Relaxed structures from a DFT study of the aqueous oxidation of the Si-H bond of SiH(SiH3)2-H (a cluster model of silicon) by HO2⁻; 3 further explicit waters, multistep oxidation

They can include metastable forms and fragments. Learned potentials proposed many of the starting structures.

The reactants' complex (15 H, 5 O and 3 Si atoms, charge -1, singlet), relaxed in B3LYP-D4 in a continuum of water:
23
pbc="F F F"
Si 1.554 0.81 -2.085
Si -0.707 0.982 -1.505
Si -0.985 2.442 0.3
H -1.471 1.509 -2.682
O 0.547 -0.166 0.731
O 1.658 0.286 1.567
O 1.132 -2.566 -0.056
O -1.334 -0.94 2.326
O -1.432 -3.299 0.814
H 1.984 -0.609 -2.201
H 1.83 1.455 -3.401
H 2.419 1.486 -1.084
H -1.295 -0.351 -1.216
H -1.582 3.74 -0.13
H -1.887 1.877 1.339
H 0.32 2.77 0.934
H 1.707 1.234 1.357
H 0.952 -1.603 0.225
H 1.319 -2.522 -1.005
H -2.051 -0.294 2.256
H -0.594 -0.583 1.718
H -1.539 -2.501 1.381
H -0.543 -3.159 0.417

The products' complex (15 H, 5 O and 3 Si atoms, charge -1, singlet), relaxed in B3LYP-D4 in a continuum of water:
23
pbc="F F F"
Si -0.009 -2.764 1.316
Si 0.791 -1.279 -0.336
Si 2.99 -0.671 0.274
H -1.056 2.972 0.352
O -0.172 0.008 -0.522
O -2.003 3.043 0.605
O -2.413 0.262 0.822
O -1.328 0.7 -2.805
O 0.671 2.451 -0.067
H -1.371 -3.283 0.999
H -0.093 -2.102 2.649
H 0.89 -3.945 1.466
H 0.925 -2.092 -1.592
H 3.62 0.241 -0.725
H 3.869 -1.869 0.396
H 3.02 0.033 1.587
H -2.272 2.102 0.701
H -1.564 0.113 0.3
H -3.115 -0.115 0.271
H -0.882 0.423 -1.952
H -1.862 1.468 -2.559
H 0.394 1.502 -0.26
H 0.972 2.802 -0.919

An intermediate (15 H, 5 O and 3 Si atoms, charge -1, singlet), relaxed in B3LYP-D4 in a continuum of water:
23
pbc="F F F"
Si -2.008 0.256 -1.169
Si -0.138 1.641 -0.796
Si 1.799 1.23 -2.052
H -0.663 2.651 -1.867
O 0.361 0.333 0.614
O 1.525 0.76 1.377
O 0.935 -2.184 -0.16
O -1.374 -0.412 2.532
O -0.731 -3.099 1.925
H -2.117 0.017 -2.638
H -2.045 -1.078 -0.508
H -3.259 0.966 -0.769
H -0.062 2.667 0.295
H 2.746 0.213 -1.514
H 1.407 0.771 -3.418
H 2.588 2.483 -2.255
H 1.251 1.635 1.711
H 0.776 -1.236 0.099
H 1.884 -2.324 -0.032
H -0.74 -0.084 1.836
H -1.008 -0.101 3.373
H -1.013 -2.209 2.23
H -0.114 -2.894 1.188
